Relaxed surfaces of Ba2Ti6O13 (C2/m)

Miller indices refer to the conventional cell with roughly a = 15.0 Å, b = 4.0 Å, c = 9.1 Å, beta = 98.1°. A slab's termination, or an adsorbate's site, needn't be the most stable one. Unless it was free, the lattice is the bulk crystal's, which may come from another functional.

A (31-1) slab (8 Ba, 52 O and 24 Ti atoms), relaxed in r2SCAN+rVV10+U:
84
Lattice="9.5878 0 0 3.4631 9.2584 0 0 0 27.6038" pbc="T T F"
O 7.065 2.697 8.02
O 4.627 1.009 8.052
O 6.513 5.424 8.401
Ti 8.341 1.376 8.733
O 6.072 8.377 8.714
O 4.325 3.609 8.796
Ba 2.286 1.904 8.865
Ti 5.507 2.068 9.002
Ti 7.797 4.188 9.121
O 3.9 6.518 9.104
O 9.578 0.031 9.181
O 9.283 2.913 9.266
Ti 7.368 7.134 9.313
Ti 4.982 5.138 9.509
O 8.804 5.708 9.469
O 6.918 0.788 9.847
Ba 11.035 7.148 9.765
Ti 4.745 8.122 9.951
O 6.607 3.819 10.469
O 8.559 8.153 10.528
O 6.014 6.648 10.686
O 4.66 1.819 10.852
O 2.039 0.296 11.056
O 4.21 4.753 11.372
Ti 5.789 0.27 11.486
O 1.964 2.92 11.563
O 3.612 7.652 11.586
Ba 9.26 1.42 11.978
O 11.138 5.763 12.018
Ti 3.16 1.283 12.15
Ti 5.629 3.354 12.174
O 10.652 8.486 12.251
Ti 4.991 6.399 12.416
Ti 2.58 4.321 12.478
O 6.646 1.92 12.585
Ba 8.535 6.338 12.676
O 4.571 0.036 13.001
O 6.25 4.777 13.07
Ti 11.984 7.36 13.094
O 4.003 2.935 13.298
O 6.077 7.416 13.538
O 3.582 5.843 13.72
O 2.156 1.101 13.884
O 12.711 8.787 14.066
O 1.735 4.01 14.306
O 9.076 2.167 14.534
Ti 6.804 8.843 14.509
O 10.754 6.909 14.603
Ba 6.791 0.606 14.928
O 8.68 5.025 15.018
Ti 3.157 2.623 15.125
Ti 0.746 0.545 15.188
Ti 9.696 3.59 15.43
O 8.136 7.717 15.353
Ti 2.578 5.662 15.454
O 4.188 1.182 15.586
Ba 6.066 5.524 15.626
O 3.774 4.024 16.041
O 5.588 8.55 16.018
Ti 9.536 6.674 16.118
O 1.527 2.191 16.232
O 3.699 6.648 16.548
O 10.665 5.125 16.752
O 9.311 0.296 16.917
O 8.718 3.126 17.135
O 10.229 8.05 17.076
Ti 4.455 8.081 17.653
O 8.408 6.156 17.757
Ba 7.754 9.054 17.839
O 6.521 1.236 18.135
Ti 0.756 1.807 18.094
O 6.042 4.031 18.338
Ti 11.421 9.069 18.291
O 5.747 6.913 18.422
O 1.837 0.426 18.499
Ti 7.528 2.756 18.483
Ti 9.819 4.876 18.602
Ba 3.451 5.04 18.739
O 1.412 3.336 18.808
Ti 6.984 5.569 18.871
O 3.129 7.826 18.89
O 8.813 1.52 19.203
O 8.26 4.248 19.584
O 10.698 5.935 19.551

A (31-3) slab (12 Ba, 78 O and 36 Ti atoms, net moment 4 μB), relaxed in r2SCAN+rVV10+U:
126
Lattice="9.5878 0 0 -1.2492 12.363 0 0 0 29.4255" pbc="T T F"
O 1.914 9.187 6.977
O 8.477 9.695 7.957
Ti 0.774 9.685 8.147
O 8.795 2.29 8.194
Ba 3.85 8.191 8.404
O 6.733 5.088 8.61
O 0.956 11.505 8.609
O 5.838 10.034 8.799
Ti 7.865 3.545 8.922
O 4.68 0.686 9.243
O 8.448 7.315 9.177
Ti 7.414 8.937 9.235
Ti 4.712 11.52 9.21
Ba 9.437 0.126 9.455
Ti 5.098 4.401 9.63
O 1.398 8.681 9.582
O 6.379 2.758 9.681
O 3.905 5.817 9.655
O 3.263 10.595 9.952
Ti 1.95 12.212 9.973
O 6.118 7.585 10.141
O 8.731 4.518 10.204
Ti 7.506 6.161 10.177
O 2.009 1.325 10.309
O 6.854 0.133 10.589
Ba 1.362 6.083 10.645
O 7.965 9.807 10.707
Ti 5.635 1.549 10.97
O 4.178 3.085 10.985
O 6.01 5.159 11.246
O 3.502 8.059 11.238
Ti 2.132 9.453 11.197
Ti 4.77 6.765 11.446
O 0.971 11.134 11.384
O 4.078 0.579 11.81
Ti 2.611 2.241 11.782
O 8.418 6.548 11.842
O 1.557 3.681 12.009
Ba 5.616 10.243 12.208
O 0.825 8.444 12.329
Ti -0.495 10.034 12.25
O 6.277 2.331 12.451
O 3.625 5.555 12.517
O 7.865 11.724 12.534
Ti 5.03 4.055 12.681
Ba 8.571 3.886 12.89
O 2.971 10.302 12.87
O 5.543 7.526 12.96
O 1.786 1.039 13.199
Ti 1.955 11.794 13.183
Ti -0.386 7.32 13.341
O 3.568 2.975 13.539
O 0.994 5.927 13.501
O 8.018 8.958 13.598
Ti 2.34 4.605 13.718
Ti 0.158 0.128 14.003
O 0.328 10.843 14.005
O 6.097 4.396 14.181
O 8.747 1.602 14.333
Ba 3.037 8.024 14.302
Ti 6.601 7.828 14.478
O 7.998 6.326 14.601
O 3.849 0.228 14.656
O 1.203 3.44 14.825
O 5.352 9.538 14.769
Ti 2.6 1.938 14.948
Ba 6.164 1.742 15.124
O 0.454 8.164 15.093
O 3.103 5.37 15.244
Ti -0.545 9.638 15.423
O 7.624 11.286 15.42
Ti 6.86 5.161 15.708
O 1.182 0.808 15.828
O 8.206 3.84 15.925
O 5.633 6.792 15.887
Ti -0.001 2.447 16.084
O 7.414 8.728 16.227
Ti 5.997 10.335 16.243
O 3.658 2.24 16.465
Ba 0.63 5.88 16.535
O 4.98 11.827 16.556
Ti 4.17 5.711 16.745
O 5.576 4.211 16.908
O 0.087 10.405 16.892
O 2.924 7.435 16.974
O 8.375 1.322 17.097
Ba 2.335 11.886 17.218
Ti -1.141 12.095 17.175
O 7.643 6.085 17.417
O 0.783 3.218 17.583
Ti 6.59 7.526 17.644
O 5.123 9.187 17.615
Ti 4.431 3.001 17.979
O 6.98 10.995 18.042
Ti 7.068 0.313 18.229
O 5.699 1.707 18.188
O 3.19 4.607 18.18
O 5.023 6.681 18.441
Ti 3.565 8.217 18.455
O -0.014 12.323 18.718
Ba 7.838 3.683 18.78
O 2.347 9.633 18.837
O 7.192 8.441 19.117
Ti 1.695 3.605 19.248
O 0.47 5.248 19.221
O 3.083 2.182 19.284
Ti 6.001 9.917 19.453
O 4.689 11.534 19.473
O 2.822 7.009 19.744
O 7.802 1.085 19.844
O 5.296 3.949 19.771
Ti 4.103 5.365 19.796
Ba -0.236 9.64 19.97
Ti 1.786 0.829 20.191
O 0.752 2.451 20.249
O 4.521 9.081 20.183
Ti 3.24 10.609 20.216
Ti 1.336 6.221 20.503
O 2.114 12.095 20.627
O 2.468 4.678 20.815
O 6.996 10.624 20.817
Ba 5.351 1.575 21.022
O 0.406 7.477 21.232
Ti 8.427 0.081 21.278
O 0.724 0.072 21.469
O 7.286 0.579 22.448

A (312) slab (20 Ba, 130 O and 60 Ti atoms, net moment 4 μB), relaxed in r2SCAN+rVV10+U:
210
Lattice="9.5878 0 0 1.8873 22.7707 0 0 0 28.0281" pbc="T T F"
O 6.518 2.549 7.666
O 2.864 13.843 7.673
O 8.888 16.273 7.898
O 3.131 5.011 7.968
O 9.279 0.205 8.112
O 8.547 10.579 8.233
O 1.947 1.873 8.283
O 0.927 8.625 8.282
O 7.642 13.185 8.308
O 4.473 21.888 8.262
Ba 8.981 2.854 8.367
O 6.621 20.156 8.367
Ba 5.229 14.358 8.532
Ti 2.937 3.327 8.708
Ti 8.684 14.648 8.693
O 9.626 19.002 8.815
Ti 1.16 0.092 9
Ti 5.786 1.853 9.049
Ti 9.58 7.111 9.016
O 3.939 7.737 9.009
O 1.617 11.36 9.006
Ti 2.028 13.169 9.01
Ti 5.792 18.587 9.014
O 5.177 0.097 9.136
O 8.908 5.429 9.291
Ti 9.926 9.992 9.274
O 5.115 16.866 9.268
Ti 8.858 17.594 9.309
Ti 3.131 6.297 9.375
Ti 7.401 11.452 9.363
Ba 9.413 21.433 9.433
Ti 5.819 21.492 9.356
O 10.194 14.22 9.748
O 4.464 2.97 9.82
O 6.431 9.844 9.825
Ba 3.82 10.065 9.903
O 7.625 15.428 9.946
O 1.861 4.02 9.981
O 2.384 21.105 9.961
O 7.106 1.911 10.279
O 8.815 8.429 10.257
O 3.258 13.315 10.317
O 4.964 19.779 10.327
O 1.472 6.795 10.372
O 6.018 12.411 10.449
O 7.248 18.188 10.378
O 0.477 1.056 10.592
O 9.892 16.923 10.684
O 4.105 5.574 10.761
O 8.553 11.118 10.77
Ba 6.708 4.909 10.851
Ba 2.909 16.365 10.87
O 4.563 22.316 10.915
Ti 0.609 4.969 11.122
O 1.395 9.631 11.081
Ti 6.377 16.409 11.103
O 5.223 14.981 11.237
O 7.154 21.028 11.185
O 9.025 3.583 11.295
Ti 7.289 9.067 11.282
Ti 3.413 20.53 11.262
Ti 3.317 3.877 11.42
Ti 9.071 15.261 11.41
Ti 8.522 1.814 11.741
Ti 4.688 13.23 11.733
O 6.545 7.551 11.794
Ti 0.699 8.124 11.837
O 2.81 18.892 11.916
Ti 6.432 19.57 11.852
Ti 1.642 0.718 12.04
O 2.745 2.149 12.017
O 8.444 13.607 12.037
Ti 7.306 12.151 12.074
Ba 5.161 0.773 12.302
O 9.299 6.343 12.28
O 3.874 11.429 12.261
Ba 1.237 12.156 12.32
O 5.381 17.686 12.302
O 9.661 22.754 12.256
O 2.052 4.902 12.597
O 6.476 10.32 12.641
O 7.824 16.317 12.589
O 10.57 15.194 12.734
O 2.667 21.658 12.733
O 4.77 3.772 12.787
O 8.684 8.871 12.864
O 4.911 20.239 12.947
O 7.265 2.634 13.12
O 1.775 7.695 13.199
O 3.505 14.109 13.156
Ba 10.046 18.179 13.244
O 7.486 18.999 13.245
O 0.248 1.37 13.297
Ba 4.29 6.724 13.306
O 5.902 12.832 13.357
O 6.822 5.396 13.542
Ti 7.826 6.971 13.511
Ti 3.975 18.355 13.485
O 2.996 16.817 13.62
Ti 4.825 10.905 13.734
Ti 10.613 22.277 13.716
O 2.838 0.208 13.782
O 8.532 11.609 13.761
Ti 0.923 5.818 13.922
Ti 6.709 17.205 13.907
Ti 6.063 3.746 14.106
Ti 2.165 15.13 14.121
O 4.149 9.356 14.246
Ti 7.849 10.058 14.312
O 9.93 20.726 14.267
Ti 4.049 21.43 14.294
O 5.878 15.517 14.408
Ti 8.749 2.593 14.517
O 9.752 4.168 14.486
Ti 4.899 13.98 14.543
Ba 2.697 2.84 14.722
O 6.738 8.194 14.731
O 2.972 19.503 14.671
O 5.212 1.869 14.829
O 1.388 13.336 14.783
Ba 8.415 14.156 14.784
O 9.31 6.93 14.909
O 5.369 18.226 14.872
O 3.963 12.095 15.081
O 7.89 0.693 15.164
O 2.217 5.792 15.241
O 6.208 10.676 15.295
O 7.892 17.141 15.294
O 4.934 4.662 15.431
O 10.638 16.017 15.439
O 2.398 22.014 15.387
O 7.276 3.221 15.748
Ba 1.826 8.791 15.726
O 3.493 14.649 15.727
Ba 7.637 20.179 15.708
O 8.801 9.581 15.772
O 5 20.905 15.767
O 4.241 7.415 16.011
Ti 5.345 8.846 15.988
O 10.017 18.728 15.991
Ti 11.156 20.184 15.954
O 6.064 13.443 16.112
Ti 6.288 1.44 16.192
O 0.442 2.013 16.234
Ti 2.442 12.765 16.176
Ti 8.052 7.75 16.287
Ti 4.186 19.104 16.295
Ti 3.67 5.687 16.608
Ti 9.391 17.074 16.618
Ti 9.286 0.497 16.746
O 7.549 5.981 16.733
O 1.72 11.306 16.844
Ti 5.461 11.805 16.766
O 3.651 17.354 16.791
Ti 6.378 4.595 16.906
Ti 2.497 15.925 16.925
O 7.479 22.704 16.947
O 4.312 10.019 17.113
Ba 9.867 4.655 17.177
Ba 5.965 15.97 17.158
O 2.881 3.99 17.267
O 8.57 15.411 17.345
O 9.909 21.217 17.258
O 6.509 8.508 17.436
O 2.856 19.923 17.579
O 5.514 2.769 17.656
O 9.469 7.653 17.75
O 3.911 12.556 17.702
O 1.626 14.147 17.65
O 5.616 19.02 17.711
O 7.76 1.135 17.771
O 5.125 5.543 18.047
O 6.49 11.229 18.067
O 10.837 16.906 18.082
Ba 5.054 22.27 18.125
O 2.522 6.594 18.208
O 2.443 22.491 18.203
O 8.268 18.115 18.28
Ba 9.049 10.902 18.595
Ti 3.856 3.266 18.654
O 7.666 4.135 18.737
Ti 3.055 10.843 18.673
Ti 9.604 14.741 18.72
Ti 11.061 20.883 18.665
O 3.759 15.469 18.76
Ti 8.536 22.343 18.754
O 1.809 9.467 18.892
O 3.048 1.827 19.019
Ti 6.995 2.453 19.012
Ti 1.201 7.711 18.979
Ti 5.826 9.472 19.028
Ti 3.082 13.748 19.015
Ti 6.846 19.166 19.018
O 7.258 20.974 19.022
O 8.836 13.333 19.213
Ti 4.05 6.237 19.32
Ti 9.778 17.687 19.335
Ba 3.646 17.976 19.496
O 6.06 0.939 19.746
Ba 7.594 6.71 19.662
O 5.04 7.691 19.745
O 2.253 12.179 19.661
O 10.82 19.149 19.72
O 4.401 10.447 19.766
O 9.915 21.756 19.795
O 7.295 9.358 19.916
O 3.856 4.553 20.06
O 9.574 16.062 20.13
O 10.057 7.015 20.362
O 6.01 18.492 20.355

A (511) slab (12 Ba, 78 O and 36 Ti atoms, net moment 2 μB), relaxed in r2SCAN+rVV10+U with the first 47 atoms held:
126
Lattice="9.8849 0 0 -2.9472 12.0656 0 0 0 29.543" pbc="T T F"
O 4.342 5.024 12.377
O 0 0 12.533
Ti 6.183 6.139 12.497
Ti 0.755 5.927 12.57
O 2.596 7.042 12.689
O 8.421 2.334 13.049
O 7.521 7.307 13.038
O 3.404 2.362 13.136
Ti 4.954 3.251 13.175
Ti -0.779 8.311 13.197
O 0.995 9.383 13.31
O 6.725 4.485 13.495
Ba 5.766 9.498 13.577
Ba -0.199 11.79 13.728
O 1.79 4.736 13.809
O 4.572 11.904 13.994
Ti 9.293 0.911 14.108
Ti 3.56 5.971 14.13
O 5.11 6.86 14.169
O 0.993 1.915 14.267
O 0.093 6.888 14.256
O 5.918 2.18 14.615
Ti 7.759 3.295 14.735
Ti 2.332 3.083 14.808
O -1.371 9.222 14.772
O 4.172 4.198 14.928
O -0.787 4.463 15.276
O 7.05 11.556 15.287
Ti 6.531 0.408 15.413
Ti 0.798 5.467 15.435
O 2.033 11.584 15.374
O 2.572 6.54 15.549
O 8.301 1.642 15.734
Ba 7.343 6.654 15.815
O 3.366 1.893 16.048
Ba 1.377 8.946 15.966
O 6.149 9.06 16.233
Ti -1.962 10.133 16.346
Ti 5.137 3.127 16.368
O 6.687 4.017 16.407
O 1.67 4.044 16.494
O -0.377 11.137 16.505
O 4.548 11.402 16.854
Ti 3.908 0.239 17.046
Ti 9.336 0.452 16.973
O 0.206 6.378 17.01
O 5.749 1.354 17.166
O 1.277 10.857 8.046
O 7.195 1.162 8.101
O 0.038 2.961 8.147
O 6.885 5.41 8.229
Ti 2.988 11.82 8.32
Ti 8.835 1.827 8.846
O 0.349 8.017 8.834
O 5.371 8.076 8.752
Ti 1.835 9.108 8.893
O 3.618 10.177 9.048
Ba -0.453 5.381 9.088
Ba 5.584 3.245 9.171
Ti 6.168 6.482 9.39
O 4.389 5.514 9.516
O -1.254 10.392 9.452
O 4.828 0.627 9.667
Ti 0.432 11.449 9.748
O 9.702 0.568 9.879
O 7.791 7.486 9.889
O 8.129 2.867 10.192
O 2.874 7.893 10.214
Ti -0.838 8.654 10.207
Ti 4.688 8.926 10.151
O 1.145 9.956 10.597
O 5.945 10.166 10.77
O 1.848 5.207 10.88
O 6.739 5.212 10.88
Ti 3.412 6.112 10.903
Ti -2.377 11.206 10.874
O 2.335 0.238 11.014
O 5.191 7.382 11.291
Ba 7.117 0.278 11.455
Ba 1.167 2.587 11.537
O 0.185 7.618 11.581
O 5.921 2.681 11.761
Ti 7.694 3.822 11.886
O -1.471 9.653 11.925
O -0.555 4.748 11.956
Ti 2.078 8.796 11.969
O 3.576 9.734 12.02
O 0.759 1.64 17.583
O 3.588 8.72 17.573
O -1.243 8.755 17.607
Ti 5.103 9.666 17.595
Ti 2.394 2.546 17.662
O 4.159 3.718 17.765
Ba 8.938 3.837 17.982
O 6.94 10.847 17.96
Ba 2.941 6.102 18.092
O 1.971 11.065 18.282
O 7.748 6.145 18.496
Ti 6.671 0.254 18.66
O 3.29 1.212 18.715
O 8.237 1.185 18.664
Ti -0.392 7.269 18.683
O 1.22 8.273 18.768
O 6.068 8.519 18.98
O 1.987 3.509 19.315
Ti -1.883 9.747 19.335
O 4.292 10.541 19.344
Ti 2.544 9.399 19.403
O 0.416 5.78 19.658
Ti 6.759 6.994 19.82
O 5.339 5.668 19.927
O -0.744 11.089 19.9
Ti 1.014 11.701 19.927
O 5.719 0.851 20.05
Ba 4.594 3.144 20.221
O -1.471 7.936 20.159
Ba 0.398 0.927 20.33
O 3.537 8.167 20.47
Ti 1.276 4.522 20.682
Ti 5.341 9.333 20.695
O 1.852 10.296 20.807
O 6.736 10.443 20.83
Ti 4.209 6.547 21.235
O 0.218 3.346 21.381
O 2.934 5.133 21.423
O 5.863 7.554 21.521

A (11-2) slab (16 Ba, 104 O and 48 Ti atoms), relaxed in r2SCAN+rVV10+U with the first 68 atoms held:
168
Lattice="12.426 0 0 5.6902 14.5146 0 0 0 28.6601" pbc="T T F"
Ti 3.86 0.526 12.02
Ti 6.705 7.784 12.02
O 10.16 6.962 12.086
O 13.005 14.219 12.086
O 5.586 1.741 12.374
O 8.431 8.998 12.374
O 4.067 4.234 12.515
O 6.912 11.492 12.515
Ti 9.049 0.642 12.614
Ti 11.894 7.899 12.614
O 10.545 1.811 12.85
Ba 2.815 6.696 12.846
O 13.39 9.068 12.85
Ba 5.661 13.954 12.846
Ba 8.693 4.183 12.854
Ba 11.538 11.44 12.854
Ti 12.041 2.98 13.086
Ti 14.886 10.237 13.086
O 7.441 6.645 13.184
O 10.287 13.902 13.184
O 3.078 1.881 13.326
O 5.923 9.138 13.326
O 13.774 3.917 13.613
O 16.619 11.174 13.613
Ti 4.804 3.096 13.68
Ti 7.649 10.353 13.68
Ti 6.404 0.314 13.767
O 12.556 6.615 13.821
Ti 9.249 7.571 13.767
O 15.401 13.872 13.821
O 8.021 1.546 14.039
O 10.866 8.804 14.039
O 6.377 3.826 14.233
O 9.222 11.083 14.233
O 12.831 1.607 14.427
O 15.676 8.864 14.427
O 11.188 3.887 14.621
O 14.033 11.144 14.621
O 9.497 6.076 14.839
O 12.342 13.333 14.839
Ti 12.804 5.119 14.893
Ti 15.649 12.376 14.893
O 5.434 1.516 15.047
Ti 1.978 2.337 14.98
O 8.279 8.773 15.047
Ti 4.823 9.595 14.98
O 3.705 3.552 15.334
O 6.55 10.809 15.334
O 14.612 6.045 15.476
O 17.457 13.303 15.476
Ti 7.168 2.453 15.574
Ti 10.013 9.71 15.574
Ba 10.515 1.25 15.806
O 8.664 3.622 15.81
Ba 6.812 5.994 15.814
Ba 13.36 8.507 15.806
O 11.509 10.879 15.81
Ba 9.657 13.251 15.814
Ti 10.159 4.791 16.046
Ti 13.004 12.048 16.046
O 2.715 1.198 16.145
O 5.56 8.456 16.145
O 13.622 3.692 16.286
O 16.467 10.949 16.286
Ti 2.923 4.907 16.64
O 11.893 5.728 16.574
Ti 5.768 12.164 16.64
O 14.738 12.985 16.574
O 7.693 5.61 7.947
O 10.535 12.867 7.948
O 3.68 3.368 8.207
O 6.525 10.622 8.206
O 2.52 0.717 8.61
O 5.365 7.973 8.611
Ti 3.98 1.912 9.018
Ba 5.395 5.117 8.98
Ti 6.825 9.168 9.018
Ba 8.238 12.373 8.98
O 12.293 5.236 9.132
O 15.138 12.492 9.132
Ti 8.722 6.123 9.226
Ti 11.565 13.38 9.226
O 12.219 0.165 9.457
O 10.267 7.247 9.467
O 15.064 7.423 9.457
O 13.111 14.503 9.467
O 5.82 2.427 9.556
O 8.665 9.685 9.557
Ti 13.76 6.018 9.81
Ti 16.605 13.275 9.81
Ba 10.607 2.434 9.987
Ba 13.451 9.691 9.987
Ti 1.453 0.89 10.115
Ti 4.298 8.147 10.116
O 9.417 4.758 10.208
O 12.262 12.015 10.207
O 4.89 0.034 10.272
O 7.735 7.292 10.271
Ti 6.66 1.296 10.711
O 3.108 2.068 10.657
Ti 11.182 5.781 10.723
Ti 9.505 8.554 10.711
O 5.953 9.324 10.656
Ti 14.026 13.038 10.722
O 2.174 4.845 10.829
O 5.021 12.103 10.828
O 12.815 7.022 11.061
O 15.66 14.279 11.06
O 4.942 6.884 11.171
O 7.787 14.142 11.17
O 8.274 2.008 11.25
O 11.119 9.266 11.25
O 13.049 2.108 11.472
O 15.894 9.365 11.472
O 11.421 4.281 11.864
O 14.266 11.538 11.864
Ti 2.311 3.315 11.969
Ti 5.157 10.572 11.969
Ti 4.471 2.118 16.691
Ti 7.316 9.375 16.691
O 7.787 1.152 16.796
O 10.632 8.409 16.796
O 6.159 3.325 17.188
O 9.004 10.583 17.188
O 10.934 3.424 17.41
O 13.78 10.682 17.41
O 4.685 5.806 17.49
O 7.531 13.063 17.489
O 9.238 5.669 17.6
O 12.083 12.926 17.6
O 4.608 0.588 17.831
O 7.452 7.845 17.832
Ti 12.548 4.136 17.949
Ti 10.873 6.91 17.938
Ti 15.393 11.394 17.949
Ti 13.717 14.167 17.937
O 3.675 3.365 18.004
O 6.52 10.623 18.004
O 14.318 5.399 18.388
O 17.163 12.656 18.389
O 9.791 0.674 18.452
Ti 5.329 4.543 18.545
O 12.637 7.932 18.453
Ti 8.174 11.8 18.544
Ba 8.601 2.999 18.673
Ba 11.447 10.257 18.673
Ti 8.293 6.672 18.85
Ti 11.138 13.929 18.85
O 13.388 3.006 19.104
O 16.234 10.262 19.103
O 6.989 5.268 19.204
O 11.788 5.444 19.193
O 9.834 12.525 19.203
O 14.632 12.7 19.193
Ti 13.333 6.567 19.434
Ti 16.176 13.824 19.434
O 6.915 0.197 19.528
O 9.76 7.455 19.528
Ti 2.802 3.521 19.642
Ti 5.647 10.78 19.642
Ba 1.387 0.316 19.68
Ba 4.235 7.574 19.68
O 7.107 11.975 20.05
O 4.262 4.716 20.05
O 3.102 2.065 20.453
O 5.947 9.325 20.455
O 14.363 7.08 20.713
O 17.206 14.337 20.713

A (100) slab (16 Ba, 104 O and 48 Ti atoms, net moment 4 μB), relaxed in r2SCAN+rVV10+U:
168
Lattice="7.895 0 0 0.0007 18.1247 0 0 0 30.7254" pbc="T T F"
O 0.026 0.407 8.044
O 3.937 0.397 8.021
Ba 1.989 2.001 8.867
Ba 5.925 2.01 8.85
O 3.96 15.623 8.919
O 7.894 15.615 8.923
O 0.008 6.547 9.018
O 3.963 6.582 9.044
Ba 1.943 11.289 9.016
Ba 5.951 11.41 8.987
Ti 3.987 17.487 9.409
Ti 7.871 17.471 9.413
Ti 7.827 8.309 9.727
O 5.95 8.489 9.71
O 3.939 12.849 9.743
O 3.966 3.712 9.779
O 7.889 3.692 9.832
Ti 4.011 8.301 9.846
O 0.016 12.842 9.781
O 5.933 17.496 9.805
O 1.975 17.48 9.889
O 1.977 8.445 9.986
O 3.975 10.259 10.218
O 7.874 10.244 10.33
Ti 3.944 14.584 10.348
Ti 0.015 5.4 10.401
Ti 3.949 5.386 10.394
Ti 0.01 14.587 10.365
O 3.967 1.067 10.555
O 7.891 1.084 10.589
O 1.981 5.604 10.906
O 5.933 5.628 10.907
O 1.976 14.68 10.866
O 5.926 14.706 10.889
O 0.064 16.412 11.436
O 3.89 16.409 11.435
O 0.062 7.369 11.525
Ti 0.026 2.52 11.619
Ti 3.964 2.516 11.613
O 3.906 7.36 11.577
Ti 3.954 11.632 11.562
Ti 7.891 11.618 11.611
Ti 1.984 16.69 11.638
Ti 1.97 7.622 11.697
Ti 5.932 7.59 11.675
Ti 5.922 16.688 11.678
O 1.956 2.815 11.759
O 5.963 2.796 11.825
O 1.974 11.839 11.77
O 5.924 11.866 11.756
O 3.946 13.586 12.336
O 0.011 4.577 12.373
O 3.956 4.559 12.358
O 0.007 13.598 12.361
Ti 1.982 4.755 12.836
O 1.973 9.048 12.831
O 5.93 9.087 12.757
Ti 1.977 13.805 12.794
Ti 5.921 13.816 12.815
O 1.982 18.075 12.827
Ti 5.934 4.757 12.851
O 5.918 18.106 12.908
O 1.979 6.434 13.45
O 5.934 6.445 13.442
O 1.981 15.486 13.398
Ti 1.97 1.739 13.527
O 7.864 1.843 13.481
O 0.01 10.865 13.507
O 3.945 10.862 13.453
O 5.915 15.463 13.464
Ti 5.886 1.721 13.578
O 3.963 1.816 13.557
Ti 1.986 10.803 13.61
Ti 5.924 10.797 13.552
O 1.972 3.65 14.285
O 5.913 3.681 14.311
O 1.985 12.72 14.271
O 5.916 12.695 14.27
Ba 0.002 8.023 14.608
Ba 3.963 8.017 14.61
Ba 3.946 17.052 14.592
Ba 7.891 17.061 14.58
O 5.894 10.111 15.317
O 2.01 10.18 15.342
O 1.938 1.051 15.384
O 5.949 1.12 15.409
Ba 3.946 3.208 16.118
Ba 7.88 3.214 16.116
Ba 0.002 12.304 16.134
Ba 3.952 12.295 16.145
O 1.976 7.582 16.441
O 5.93 7.55 16.414
O 1.963 16.636 16.454
O 5.927 16.662 16.456
Ti 1.961 0.429 17.115
Ti 5.956 9.511 17.148
O 3.937 0.367 17.219
Ti 5.919 0.434 17.174
O 3.979 9.388 17.244
O 7.879 9.416 17.169
Ti 1.977 9.492 17.199
O 0.002 0.37 17.272
O 1.969 4.797 17.276
O 5.908 4.787 17.283
O 1.967 13.87 17.328
O 5.928 13.893 17.261
O 5.925 11.25 17.818
O 1.974 2.183 17.894
Ti 1.966 6.476 17.889
Ti 5.908 6.475 17.874
O 1.966 11.281 17.898
Ti 5.922 15.54 17.911
Ti 1.971 15.551 17.932
O 5.912 2.144 17.968
O 3.936 6.654 18.352
O 7.886 6.672 18.368
O 0.002 15.77 18.389
O 3.941 15.759 18.365
O 5.88 8.435 18.901
Ti 1.978 3.61 19.029
O 1.991 8.417 18.966
Ti 5.922 12.668 19.047
O 1.974 17.517 18.955
O 5.919 17.49 18.969
Ti 5.911 3.642 19.05
O 0.041 3.871 19.149
Ti 3.921 8.711 19.107
Ti 7.879 8.715 19.113
Ti 1.964 12.666 19.088
Ti 3.952 17.738 19.115
O 3.886 3.863 19.201
Ti 7.889 17.724 19.163
O 0.058 12.947 19.29
O 3.884 12.945 19.289
O 1.967 5.628 19.819
O 5.909 5.604 19.819
O 5.917 14.65 19.837
O 1.972 14.676 19.859
O 3.951 10.148 20.136
O 7.875 10.164 20.17
Ti 3.932 5.832 20.324
Ti 7.893 5.845 20.331
O 3.968 0.988 20.395
Ti 0.004 14.773 20.378
Ti 3.938 14.769 20.36
O 7.867 0.972 20.507
O 1.97 2.787 20.739
O 1.973 11.876 20.837
Ti 7.831 2.93 20.879
O 3.953 7.539 20.893
O 7.876 7.519 20.946
O 5.91 11.86 20.92
O 3.932 16.514 20.944
O 5.892 2.743 21.015
Ti 4.015 2.922 20.999
O 0.009 16.507 20.982
Ti 3.972 11.885 21.313
Ti 7.856 11.869 21.317
O 7.879 4.649 21.682
O 3.939 4.685 21.708
Ba 5.892 17.946 21.738
Ba 2.005 18.067 21.71
O 3.95 13.741 21.803
O 7.883 13.733 21.807
Ba 1.958 9.231 21.858
Ba 5.918 9.221 21.875
O 0.011 10.834 22.705
O 3.922 10.824 22.682
